Relaxed structures from a DFT study of an O vacancy holding one H in amorphous In-Ga oxide (In:Ga = 1:1)

They can include metastable forms and reference structures, such as a clean host or a free molecule. Learned potentials proposed many of the starting structures, and made any amorphous part.

A periodic cell (Ga36HIn36O107, charge -1), relaxed in HSE06:
180
Lattice="13.2648 0 0 0 13.2648 0 0 0 13.2648" pbc="T T T"
In 3.859 0.147 0.034
O 8.003 4.719 0.325
Ga 6.952 3.193 0.403
O 1.216 3.697 0.412
In 3.269 3.214 0.615
O 7.708 11.91 0.703
Ga 6.994 6.175 0.796
In 7.537 9.694 0.847
O 8.114 1.866 0.872
In 12.696 2.564 0.934
O 11.869 8.28 0.896
O 8.068 7.663 0.983
O 9.603 9.804 0.963
O 5.338 3.188 1.211
In 4.167 9.975 1.32
O 4.556 11.984 1.334
O 3.306 5.213 1.372
Ga 10.441 11.433 1.404
O 2.808 1.245 1.463
O 10.614 2.674 1.483
O 4.069 7.964 1.535
In 0.597 8.473 1.501
In 0.888 12.143 1.487
O 1.911 10.17 1.582
O 10.286 5.522 1.675
O 13.13 0.696 1.861
In 10.072 7.786 1.942
Ga 6.313 12.147 1.909
O 12.18 11.358 2.232
O 9.91 12.946 2.325
In 1.466 4.845 2.466
O 6.385 5.83 2.533
O 0.703 6.742 2.55
O 6.647 10.449 2.597
O 13.069 3.619 2.721
O 6.483 0.436 2.807
In 8.425 1.132 2.811
Ga 10.248 3.96 2.791
In 4.933 4.221 2.968
O 2.933 3.366 3.074
Ga 2.51 1.592 3.229
In 11.639 0.309 3.25
O 10.538 9.492 3.359
In 4.253 7.534 3.543
O 4.205 9.836 3.529
O 1.649 12.153 3.473
O 8.934 2.953 3.736
O 0.273 9.242 3.696
O 9.039 7.387 3.806
Ga 7.292 6.688 3.896
In 2.201 10.146 3.911
Ga 12.103 10.376 3.897
O 4.201 5.567 4.344
O 5.947 2.987 4.377
O 10.976 4.535 4.378
O 6.116 7.976 4.401
O 3.649 0.864 4.463
O 1.074 1.587 4.544
O 11.326 1.795 4.625
In 0.443 7.158 4.586
O 2.495 7.918 4.626
In 6.064 10.132 4.612
In 5.689 0.883 4.695
In 12.789 3.4 4.74
O 1.206 5.142 4.731
O 12.38 12.166 4.781
Ga 0.772 13.017 4.825
O 8.628 0.57 4.912
Ga 9.692 9.133 4.919
O 7.768 5.441 5.167
In 9.945 6.045 5.31
O 11.802 7.097 5.328
O 6.159 12.176 5.254
Ga 9.57 2.124 5.404
O 8.221 10.155 5.439
Ga 6.871 3.917 5.648
Ga 2.871 5.133 5.552
O 11.415 9.894 5.726
O 2.462 10.121 5.979
In 8.065 12.219 6.131
In 2.814 1.465 6.26
O 9.558 7.995 6.439
O 1.593 12.967 6.435
O 7.954 2.731 6.53
Ga 2.632 8.296 6.512
O 2.584 3.579 6.587
O 5.91 9.479 6.733
O 4.977 1.5 6.791
O 12.774 3.991 6.8
O 3.409 6.487 6.763
O 0.887 7.716 6.877
O 5.638 4.387 7.047
In 11.788 11.468 7.004
In 11.672 8.169 7.086
O 10.355 2.309 7.208
O 9.885 5.193 7.217
Ga 2.081 11.391 7.227
O 9.816 12.332 7.238
In 7.807 8.827 7.266
O 12.166 0.128 7.502
Ga 11.137 3.927 7.706
In 5.228 6.368 7.657
Ga 1.087 3.622 7.808
O 7.201 6.86 7.846
O 3.827 11.682 7.802
O 0.463 10.854 7.884
Ga 4.949 2.985 7.994
Ga 4.827 10.149 7.996
O 6.9 12.333 8.004
H 2.844 1.272 8.055
O 3.579 8.758 8.101
Ga 10.475 0.65 8.184
In 5.096 0 8.291
Ga 8.017 2.407 8.361
Ga 8.586 5.733 8.45
Ga 0.859 6.809 8.489
In 0.163 1.223 8.636
O 12.308 6.887 8.589
O 11.413 9.733 8.56
O 8.336 10.112 8.749
O 1.688 5.184 8.765
O 8.774 0.856 8.994
O 6.271 2.138 9.018
O 8.348 4.034 9.263
Ga 8.231 12.161 9.287
O 3.75 3.373 9.401
O 9.549 6.981 9.407
O 11.39 4.21 9.502
Ga 9.92 9.985 9.629
O 4.772 6.046 9.667
In 13.256 10.045 9.729
O 11.529 1.167 9.786
O 5.07 10.153 9.841
O 1.449 7.939 9.855
O 1.405 0.275 10.019
Ga 3.204 5.09 9.951
O 9.961 11.811 9.959
O 4.241 0.534 10.055
In 3.259 9.052 10.197
In 11.355 6.173 10.269
In 2.539 1.908 10.416
O 1.918 10.558 10.55
O 0.722 2.988 10.925
O 7.511 5.94 10.913
O 7.307 11.686 10.934
O 12.78 11.75 10.889
In 5.545 1.76 11.029
In 11.761 2.853 11.03
Ga 8.712 7.429 11.046
O 7.022 8.348 11.009
Ga 8.091 4.224 11.161
O 13.226 5.955 11.229
Ga 5.787 6.883 11.164
O 9.68 9.069 11.204
Ga 6.332 10.078 11.169
Ga 1.276 12.155 11.217
O 12.551 8.786 11.26
In 11.062 12.911 11.389
Ga 0.654 7.598 11.538
O 4.166 7.859 11.538
O 2.629 5.139 11.681
O 6.753 3.157 11.806
O 9.644 3.491 11.98
Ga 0.812 4.493 12.023
O 10.119 6.38 11.986
O 9.123 0.47 12.069
O 3.665 2.035 12.185
Ga 7.561 12.838 12.413
O 5.891 0.39 12.556
O 11.543 1.418 12.598
In 11.132 9.474 12.624
O 12.06 4.161 12.739
O 5.595 6.172 12.88
O 1.935 12.512 12.897
O 5.814 9.969 12.965
O 11.108 11.525 12.964
O 1.602 7.731 13.051
Ga 9.724 1.896 13.156
Ga 10.333 4.941 13.169
In 3.515 6.701 13.195

A periodic cell (Ga36HIn36O107, charge +1), relaxed in r2SCAN:
180
Lattice="13.2648 0 0 0 13.2648 0 0 0 13.2648" pbc="T T T"
In 3.535 6.756 0.004
In 3.308 3.433 0.147
O 8.011 4.667 0.186
Ga 6.912 3.127 0.294
O 1.181 3.727 0.429
O 7.676 11.898 0.622
Ga 6.957 6.093 0.725
In 7.498 9.666 0.799
O 8.069 1.843 0.862
O 8.011 7.594 0.852
In 12.679 2.551 0.984
O 11.853 8.224 0.967
O 9.568 9.68 0.995
O 5.283 3.222 1.056
O 2.855 1.568 1.282
O 4.534 12.09 1.324
O 3.329 5.178 1.393
In 4.183 10.05 1.357
O 10.591 2.613 1.541
O 4.16 8.012 1.562
In 0.589 8.469 1.563
In 0.917 12.129 1.603
O 10.217 5.436 1.695
O 1.94 10.147 1.672
Ga 10.454 11.255 1.656
In 9.992 7.604 1.764
Ga 6.313 12.164 1.844
O 0.024 0.777 1.984
O 9.973 12.976 2.233
O 12.289 11.452 2.325
In 1.495 4.799 2.5
O 6.442 5.779 2.483
O 6.578 10.451 2.542
O 0.811 6.725 2.582
O 6.543 0.432 2.759
In 8.487 1.119 2.803
O 13.025 3.662 2.75
Ga 10.287 3.915 2.858
In 4.858 4.23 2.867
Ga 2.466 1.688 3.04
In 11.671 0.317 3.258
O 2.894 3.439 3.402
O 10.402 10.139 3.406
In 4.281 7.605 3.587
O 4.199 9.88 3.609
O 1.65 12.16 3.594
O 9.12 7.549 3.713
O 0.21 9.215 3.692
O 8.924 2.957 3.758
Ga 7.349 6.735 3.788
In 2.169 10.14 3.952
Ga 12.153 10.468 3.982
O 3.624 0.83 4.201
O 5.942 3.01 4.28
O 4.255 5.634 4.315
O 6.203 8.018 4.345
O 1.078 1.642 4.535
O 10.992 4.494 4.461
In 5.638 0.916 4.557
In 0.46 7.155 4.603
In 6.075 10.179 4.61
O 11.373 1.805 4.661
O 2.493 7.981 4.677
In 12.847 3.414 4.806
O 1.193 5.146 4.843
Ga 9.662 9.213 4.817
O 8.799 0.518 4.872
O 12.431 12.202 4.914
Ga 0.812 13.075 4.936
O 7.869 5.484 5.047
In 9.961 6.07 5.305
O 11.813 7.076 5.3
O 6.127 12.264 5.284
Ga 9.616 2.136 5.4
O 8.18 10.187 5.434
Ga 6.958 3.94 5.49
Ga 2.928 5.19 5.515
O 11.455 9.839 5.73
In 2.803 1.683 5.909
O 2.146 10.179 6.039
In 8.095 12.247 6.073
O 7.974 2.712 6.42
O 9.57 8.026 6.352
O 1.749 13.201 6.533
O 2.801 3.647 6.631
Ga 2.574 8.353 6.555
O 4.75 1.572 6.704
O 5.874 9.376 6.722
O 3.408 6.543 6.777
O 5.752 4.451 6.911
O 0.842 7.736 6.931
In 11.688 11.481 6.947
O 12.947 3.76 6.964
In 11.679 8.118 7.082
O 9.994 5.207 7.236
In 7.826 8.825 7.233
Ga 2.178 11.533 7.232
O 10.312 2.342 7.282
O 9.782 12.32 7.318
O 12.149 0.169 7.474
In 5.281 6.404 7.582
Ga 11.236 3.912 7.739
O 3.947 11.712 7.667
O 7.268 6.848 7.807
Ga 5.018 3.079 7.855
Ga 1.344 3.547 7.894
O 6.983 12.204 7.943
Ga 4.865 10.157 7.992
In 5.279 0.025 8.051
O 3.47 8.908 8.103
Ga 10.474 0.683 8.222
O 0.566 11.299 8.157
Ga 8.107 2.415 8.268
Ga 8.636 5.727 8.431
Ga 0.862 6.779 8.52
O 11.536 9.737 8.548
O 12.304 6.821 8.608
O 8.432 10.063 8.734
O 6.329 2.082 8.783
O 1.75 5.199 8.871
O 8.77 0.841 9.002
In 13.233 13.231 9.146
O 8.386 4.022 9.225
Ga 8.329 12.098 9.233
O 4.05 3.512 9.412
O 9.568 6.989 9.418
O 11.469 4.178 9.547
O 4.162 0.664 9.619
O 4.773 6.208 9.625
Ga 10.004 9.914 9.634
In 0.083 9.971 9.743
O 5.081 10.147 9.829
O 11.476 1.006 9.89
In 2.505 1.993 9.92
O 1.399 8.004 9.855
Ga 3.309 5.135 10.018
O 10.043 11.738 9.995
H 0.406 3.706 10.092
In 3.294 9.038 10.213
In 11.333 6.16 10.31
O 1.513 0.274 10.38
O 1.925 10.484 10.749
In 5.442 1.797 10.79
O 12.835 11.834 10.835
O 0.534 3.173 10.894
O 7.497 5.928 10.867
O 7.343 11.671 10.87
O 7.022 8.354 11.033
In 11.544 2.761 11.063
Ga 8.047 4.195 11.11
Ga 5.784 6.896 11.15
Ga 8.692 7.414 11.058
O 9.7 9.03 11.214
Ga 6.346 10.097 11.155
O 13.227 6.024 11.258
O 12.559 8.838 11.325
Ga 1.36 12.059 11.465
Ga 0.669 7.663 11.584
O 4.154 7.857 11.585
In 10.971 12.791 11.573
O 6.715 3.096 11.695
O 2.671 5.035 11.761
O 3.549 2.024 11.88
O 9.605 3.395 11.945
O 10.083 6.361 12.039
O 9.099 0.444 12.077
Ga 0.612 4.602 12.195
Ga 7.494 12.847 12.338
O 5.825 0.42 12.356
O 11.536 1.361 12.678
In 11.1 9.427 12.684
O 11.98 4.151 12.761
O 5.548 6.072 12.825
O 5.769 9.998 12.934
O 1.597 7.705 13.109
O 11.176 11.44 13.147
O 1.992 12.465 13.095
Ga 9.7 1.814 13.225
Ga 10.178 4.862 13.174
In 3.866 0.288 13.262

A periodic cell (Ga36HIn36O107, charge +1), relaxed in HSE06:
180
Lattice="13.2648 0 0 0 13.2648 0 0 0 13.2648" pbc="T T T"
In 3.854 0.29 0.006
In 3.534 6.776 0.013
In 3.295 3.43 0.154
O 7.997 4.672 0.179
Ga 6.911 3.136 0.299
O 1.17 3.719 0.409
O 7.656 11.895 0.622
Ga 6.963 6.101 0.733
In 7.492 9.668 0.825
O 8.077 1.866 0.881
O 8.008 7.604 0.886
In 12.68 2.553 0.98
O 11.837 8.241 0.977
O 9.557 9.685 1.004
O 5.279 3.247 1.055
O 2.867 1.57 1.295
O 4.533 12.079 1.305
O 3.311 5.183 1.365
In 4.171 10.053 1.382
O 10.6 2.641 1.52
O 4.138 8.024 1.58
In 0.58 8.462 1.565
In 0.911 12.12 1.608
O 10.206 5.444 1.673
O 1.929 10.136 1.677
Ga 10.457 11.254 1.658
In 9.986 7.607 1.77
Ga 6.303 12.164 1.843
O 13.249 0.755 1.954
O 12.29 11.432 2.313
O 9.975 12.964 2.266
In 1.502 4.815 2.491
O 6.458 5.774 2.49
O 6.566 10.459 2.55
O 0.79 6.726 2.587
O 13.079 3.637 2.746
O 6.549 0.424 2.763
In 8.487 1.106 2.806
Ga 10.265 3.922 2.84
In 4.871 4.237 2.866
Ga 2.493 1.716 3.053
In 11.675 0.315 3.257
O 2.911 3.466 3.38
O 10.412 10.124 3.415
In 4.283 7.617 3.597
O 4.195 9.884 3.622
O 1.66 12.144 3.581
O 9.129 7.541 3.72
O 0.215 9.216 3.701
O 8.938 2.938 3.756
Ga 7.352 6.733 3.799
In 2.167 10.131 3.962
Ga 12.158 10.466 3.978
O 3.64 0.856 4.214
O 5.949 3.007 4.289
O 4.25 5.643 4.289
O 6.205 8.024 4.334
O 11.009 4.524 4.411
O 1.101 1.635 4.518
In 5.647 0.913 4.554
O 11.377 1.809 4.643
In 0.462 7.154 4.604
In 6.078 10.184 4.615
O 2.494 7.98 4.681
In 12.842 3.417 4.785
O 1.201 5.16 4.831
Ga 9.663 9.215 4.822
O 8.784 0.516 4.879
O 12.445 12.21 4.895
Ga 0.832 13.072 4.913
O 7.882 5.475 5.046
In 9.981 6.072 5.299
O 11.827 7.081 5.325
O 6.14 12.269 5.277
Ga 9.619 2.117 5.399
O 8.184 10.19 5.434
Ga 6.969 3.932 5.497
Ga 2.934 5.194 5.498
O 11.467 9.852 5.741
In 2.807 1.67 5.923
O 2.169 10.172 6.046
In 8.096 12.243 6.079
O 7.987 2.715 6.433
O 9.576 8.034 6.353
O 1.764 13.186 6.508
O 2.782 3.642 6.6
Ga 2.581 8.341 6.561
O 4.742 1.557 6.73
O 5.894 9.413 6.728
O 3.447 6.54 6.754
O 12.948 3.75 6.941
O 5.756 4.428 6.92
O 0.857 7.729 6.941
In 11.687 11.49 6.939
In 11.682 8.134 7.087
O 10 5.191 7.217
In 7.828 8.823 7.232
Ga 2.177 11.528 7.236
O 10.334 2.326 7.26
O 9.791 12.326 7.304
O 12.155 0.148 7.497
In 5.286 6.361 7.606
Ga 11.241 3.895 7.721
O 3.944 11.702 7.691
O 7.266 6.84 7.788
Ga 5.028 3.057 7.871
Ga 1.349 3.561 7.876
O 6.992 12.24 7.945
Ga 4.857 10.141 8.001
In 5.267 0.012 8.067
O 3.476 8.888 8.114
Ga 10.476 0.681 8.219
O 0.581 11.304 8.177
Ga 8.097 2.411 8.279
Ga 8.638 5.713 8.404
Ga 0.854 6.796 8.537
O 12.299 6.851 8.62
O 11.547 9.75 8.556
O 8.445 10.066 8.717
O 6.33 2.078 8.808
O 1.749 5.215 8.857
O 8.779 0.846 8.998
O 8.378 4.024 9.222
Ga 8.321 12.101 9.241
In 13.221 13.224 9.17
O 4.034 3.51 9.398
O 9.562 6.957 9.405
O 11.467 4.162 9.53
O 4.172 0.676 9.626
O 4.775 6.186 9.634
Ga 10.007 9.926 9.629
In 0.082 9.991 9.764
O 5.075 10.135 9.838
O 11.472 1.006 9.893
In 2.509 1.985 9.909
O 1.385 8.021 9.871
Ga 3.299 5.128 10.015
O 10.028 11.742 10.007
H 0.394 3.692 10.07
In 3.282 9.048 10.219
In 11.326 6.132 10.289
O 1.516 0.274 10.371
In 5.434 1.796 10.81
O 1.927 10.497 10.755
O 0.52 3.171 10.874
O 7.485 5.928 10.877
O 7.33 11.664 10.873
O 12.835 11.854 10.85
Ga 8.692 7.403 11.033
O 7.023 8.35 11.024
In 11.541 2.76 11.059
Ga 8.038 4.199 11.112
Ga 5.779 6.9 11.156
O 9.726 9.006 11.191
Ga 6.338 10.086 11.167
O 13.208 6.033 11.263
O 12.589 8.894 11.37
Ga 1.364 12.071 11.469
Ga 0.653 7.669 11.595
O 4.132 7.842 11.569
In 10.952 12.8 11.581
O 6.718 3.087 11.699
O 2.651 5.023 11.745
O 3.546 2.027 11.887
O 9.6 3.402 11.94
O 10.083 6.342 12.007
O 9.082 0.443 12.092
Ga 0.622 4.599 12.17
Ga 7.48 12.838 12.341
O 5.81 0.412 12.359
O 11.516 1.368 12.667
O 11.98 4.144 12.742
In 11.084 9.43 12.688
O 5.548 6.116 12.844
O 5.779 9.976 12.947
O 1.585 7.693 13.117
O 11.14 11.438 13.137
O 1.983 12.471 13.104
Ga 9.69 1.831 13.215
Ga 10.196 4.864 13.159

A periodic cell (Ga36HIn36O107, charge +1), relaxed in r2SCAN:
180
Lattice="13.2648 0 0 0 13.2648 0 0 0 13.2648" pbc="T T T"
In 3.892 0.291 0.055
In 3.337 3.44 0.212
O 8.001 4.675 0.167
Ga 6.922 3.136 0.309
O 1.224 3.787 0.42
Ga 6.956 6.093 0.721
O 7.685 11.892 0.657
O 8.008 7.595 0.848
In 7.501 9.665 0.814
O 8.095 1.857 0.851
In 12.716 2.574 0.921
O 11.86 8.222 0.977
O 9.572 9.672 1.002
O 5.304 3.226 1.1
O 2.862 1.572 1.325
O 3.371 5.218 1.396
In 4.178 10.051 1.366
O 4.537 12.083 1.361
O 10.626 2.601 1.537
O 4.154 8.019 1.565
In 0.595 8.48 1.563
In 0.918 12.157 1.594
O 10.227 5.431 1.658
O 1.935 10.168 1.667
Ga 10.452 11.259 1.656
In 9.988 7.59 1.752
Ga 6.319 12.159 1.878
O 0.041 0.815 1.987
O 9.969 12.977 2.237
O 12.291 11.477 2.318
In 1.485 4.837 2.406
O 6.426 5.801 2.482
O 0.841 6.753 2.616
O 6.58 10.443 2.562
O 13.013 3.715 2.681
O 6.521 0.45 2.763
In 8.475 1.114 2.783
Ga 10.272 3.916 2.824
In 4.85 4.256 2.894
Ga 2.438 1.732 3.071
In 11.663 0.363 3.228
O 2.841 3.499 3.387
O 10.397 10.163 3.41
In 4.258 7.615 3.593
O 4.185 9.886 3.614
O 1.653 12.184 3.586
O 8.916 2.956 3.736
O 9.107 7.559 3.705
O 0.199 9.233 3.692
Ga 7.331 6.754 3.788
In 2.157 10.16 3.953
Ga 12.148 10.493 3.975
O 3.596 0.886 4.236
O 5.91 3.03 4.305
O 4.213 5.65 4.333
O 10.97 4.526 4.428
O 6.178 8.021 4.368
In 5.617 0.93 4.572
O 1.05 1.68 4.555
In 0.444 7.175 4.626
In 6.059 10.186 4.623
O 11.364 1.83 4.671
In 12.827 3.463 4.705
O 2.472 8.001 4.683
Ga 9.655 9.241 4.819
O 8.778 0.517 4.863
O 12.423 12.231 4.901
Ga 0.804 13.098 4.918
O 1.103 5.14 4.955
O 7.841 5.494 5.044
In 9.93 6.091 5.298
O 11.795 7.073 5.319
O 6.114 12.273 5.277
Ga 9.579 2.134 5.383
O 8.168 10.206 5.441
Ga 6.927 3.959 5.515
Ga 2.882 5.199 5.529
O 11.455 9.861 5.733
In 2.77 1.694 5.962
O 2.149 10.206 6.042
In 8.073 12.263 6.091
O 9.554 8.051 6.345
O 7.941 2.707 6.411
O 1.712 13.207 6.532
Ga 2.562 8.38 6.559
O 4.727 1.565 6.732
O 2.841 3.67 6.656
O 5.859 9.405 6.731
O 3.387 6.572 6.77
O 5.744 4.462 6.946
O 0.825 7.778 6.936
In 11.712 11.525 6.922
O 12.762 3.437 6.987
H 12.642 2.465 7.066
In 11.658 8.136 7.09
O 9.886 5.235 7.234
In 7.815 8.851 7.234
Ga 2.148 11.55 7.247
O 10.235 2.314 7.303
O 9.799 12.331 7.294
O 12.149 0.251 7.459
In 5.263 6.431 7.553
O 3.911 11.734 7.708
Ga 11.003 3.921 7.824
O 7.239 6.889 7.824
Ga 4.964 3.089 7.87
Ga 4.854 10.186 8.005
O 6.943 12.213 7.959
In 5.238 0.046 8.114
Ga 1.525 3.511 8.088
O 3.465 8.925 8.107
O 0.511 11.293 8.14
Ga 10.432 0.654 8.253
Ga 8.069 2.409 8.267
Ga 8.566 5.762 8.506
Ga 0.853 6.791 8.512
O 12.293 6.754 8.549
O 11.518 9.731 8.563
O 8.409 10.085 8.744
O 6.296 2.113 8.799
O 1.802 5.25 8.84
O 8.718 0.823 9.008
In 13.215 13.229 9.146
O 8.39 4.01 9.228
Ga 8.278 12.099 9.268
O 3.934 3.492 9.396
O 9.585 7.019 9.42
O 11.377 4.186 9.57
O 4.819 6.182 9.607
Ga 9.986 9.934 9.636
O 4.158 0.696 9.701
O 1.379 8.01 9.848
In 0.058 9.962 9.758
O 5.07 10.157 9.845
O 11.464 0.991 9.886
Ga 3.336 5.162 10.011
O 10.026 11.762 9.984
O 1.619 0.128 10.227
In 2.437 1.998 10.196
In 3.279 9.041 10.211
In 11.364 6.174 10.31
In 5.477 1.782 10.826
O 7.539 5.926 10.816
O 1.887 10.439 10.793
O 12.831 11.84 10.845
O 7.329 11.669 10.906
In 11.754 2.754 11.033
O 0.648 2.967 10.974
O 7.028 8.352 11.039
Ga 8.087 4.189 11.137
Ga 5.807 6.888 11.127
Ga 8.715 7.432 11.068
O 0.01 5.979 11.211
O 9.679 9.07 11.228
Ga 6.334 10.088 11.173
O 12.524 8.773 11.307
O 4.159 7.839 11.549
Ga 1.369 12.05 11.457
Ga 0.665 7.626 11.587
In 10.962 12.797 11.581
O 6.728 3.106 11.705
O 2.712 5.033 11.744
O 9.654 3.412 11.944
O 3.619 2.026 11.979
Ga 0.745 4.495 12.025
O 10.118 6.391 12.043
O 9.101 0.447 12.083
O 5.849 0.421 12.409
Ga 7.509 12.847 12.377
O 11.554 1.358 12.662
O 12.037 4.149 12.731
In 11.104 9.417 12.688
O 5.562 6.081 12.802
O 5.765 9.992 12.952
Ga 10.272 4.862 13.134
O 1.605 7.718 13.105
O 11.171 11.432 13.145
O 1.988 12.513 13.079
Ga 9.727 1.851 13.188
In 3.553 6.774 13.253

A periodic cell (Ga36HIn36O107, charge +1), relaxed in HSE06:
180
Lattice="13.2648 0 0 0 13.2648 0 0 0 13.2648" pbc="T T T"
In 3.879 0.288 0.067
In 3.326 3.436 0.226
O 7.976 4.678 0.176
Ga 6.918 3.141 0.318
O 1.217 3.778 0.407
Ga 6.958 6.101 0.735
O 7.669 11.888 0.662
In 7.493 9.665 0.841
O 8.1 1.871 0.864
In 12.712 2.571 0.917
O 8.004 7.604 0.888
O 11.842 8.24 0.988
O 9.561 9.678 1.009
O 5.298 3.242 1.104
O 2.868 1.568 1.338
O 4.536 12.07 1.345
O 3.356 5.222 1.373
In 4.165 10.052 1.389
O 10.628 2.636 1.504
O 10.218 5.441 1.632
O 4.13 8.029 1.58
In 0.584 8.469 1.564
In 0.908 12.145 1.597
O 1.922 10.153 1.672
Ga 10.454 11.258 1.655
In 9.982 7.595 1.761
Ga 6.308 12.157 1.879
O 13.257 0.785 1.951
O 12.29 11.45 2.306
O 9.971 12.964 2.271
In 1.489 4.847 2.393
O 6.435 5.799 2.495
O 0.813 6.747 2.616
O 6.568 10.45 2.572
O 13.062 3.684 2.675
O 6.525 0.441 2.769
In 8.473 1.099 2.782
Ga 10.242 3.923 2.801
In 4.862 4.263 2.894
Ga 2.468 1.757 3.084
In 11.666 0.357 3.232
O 2.859 3.521 3.362
O 10.404 10.146 3.418
In 4.261 7.625 3.601
O 4.181 9.889 3.626
O 1.664 12.165 3.57
O 8.926 2.934 3.728
O 9.115 7.549 3.714
O 0.204 9.229 3.701
Ga 7.333 6.753 3.802
In 2.154 10.147 3.961
Ga 12.151 10.485 3.97
O 3.612 0.91 4.253
O 5.914 3.026 4.314
O 4.208 5.66 4.305
O 10.977 4.558 4.37
O 6.18 8.029 4.359
O 1.07 1.671 4.533
In 5.626 0.927 4.572
O 11.358 1.833 4.65
In 0.445 7.17 4.625
In 6.059 10.191 4.63
In 12.811 3.471 4.68
O 2.471 7.996 4.684
Ga 9.655 9.245 4.827
O 8.755 0.512 4.869
O 1.11 5.148 4.936
O 12.441 12.236 4.881
Ga 0.829 13.094 4.892
O 7.852 5.486 5.045
In 9.948 6.095 5.291
O 11.808 7.076 5.345
O 6.125 12.277 5.272
Ga 9.573 2.111 5.38
O 8.171 10.209 5.444
Ga 6.933 3.952 5.522
Ga 2.886 5.208 5.508
O 11.467 9.875 5.742
In 2.77 1.69 5.974
O 2.174 10.198 6.046
In 8.07 12.259 6.101
O 9.561 8.059 6.348
O 7.945 2.707 6.423
O 1.728 13.194 6.506
O 2.839 3.673 6.621
Ga 2.571 8.366 6.562
O 3.429 6.572 6.744
O 5.879 9.443 6.739
O 4.713 1.551 6.763
O 12.728 3.439 6.93
O 0.842 7.767 6.943
In 11.715 11.539 6.907
H 12.638 2.471 7.022
O 5.749 4.439 6.957
In 11.663 8.152 7.095
O 9.894 5.215 7.21
In 7.816 8.85 7.235
Ga 2.148 11.544 7.245
O 10.236 2.293 7.287
O 9.807 12.336 7.28
O 12.153 0.235 7.474
In 5.269 6.389 7.579
O 3.905 11.722 7.735
Ga 11.008 3.897 7.796
O 7.238 6.881 7.804
Ga 4.975 3.069 7.887
Ga 4.845 10.17 8.015
O 6.947 12.249 7.967
In 5.219 0.034 8.133
Ga 1.586 3.533 8.094
O 3.472 8.904 8.118
O 0.52 11.299 8.149
Ga 10.432 0.648 8.251
Ga 8.061 2.406 8.278
Ga 8.572 5.746 8.468
Ga 0.849 6.811 8.53
O 12.292 6.791 8.568
O 11.529 9.739 8.572
O 8.421 10.09 8.728
O 6.295 2.111 8.827
O 1.822 5.282 8.836
O 8.724 0.826 9.01
O 8.375 4.016 9.225
In 13.207 13.221 9.158
Ga 8.269 12.103 9.279
O 3.893 3.497 9.365
O 9.578 6.979 9.406
O 11.377 4.16 9.546
O 4.836 6.159 9.621
Ga 9.992 9.947 9.63
O 4.164 0.709 9.716
In 0.058 9.982 9.773
O 11.465 0.987 9.884
O 1.364 8.032 9.864
O 5.067 10.145 9.854
Ga 3.338 5.168 10.02
O 10.011 11.767 9.995
O 1.602 0.151 10.236
In 2.444 1.998 10.218
In 3.268 9.052 10.217
In 11.355 6.132 10.286
O 7.528 5.929 10.848
O 1.899 10.468 10.774
In 5.482 1.767 10.851
O 7.318 11.664 10.911
O 12.833 11.858 10.853
In 11.771 2.748 11.021
O 0.654 2.978 10.954
Ga 8.72 7.419 11.042
O 7.034 8.352 11.032
Ga 8.075 4.196 11.143
Ga 5.808 6.896 11.14
O 13.259 5.988 11.214
O 9.709 9.042 11.202
Ga 6.328 10.08 11.185
O 12.564 8.844 11.361
O 4.135 7.822 11.53
Ga 1.371 12.063 11.457
Ga 0.648 7.634 11.596
In 10.949 12.806 11.585
O 6.729 3.096 11.712
O 2.705 5.026 11.739
O 9.643 3.428 11.944
O 3.623 2.028 11.994
Ga 0.75 4.499 12.014
O 10.127 6.374 12.01
O 9.088 0.447 12.097
O 5.836 0.404 12.417
Ga 7.502 12.837 12.383
O 11.538 1.37 12.644
O 12.043 4.137 12.708
In 11.087 9.422 12.693
O 5.56 6.129 12.826
O 5.774 9.971 12.966
Ga 10.297 4.865 13.118
O 1.591 7.704 13.113
O 11.135 11.433 13.134
O 1.982 12.509 13.087
Ga 9.716 1.873 13.173
In 3.55 6.792 13.26
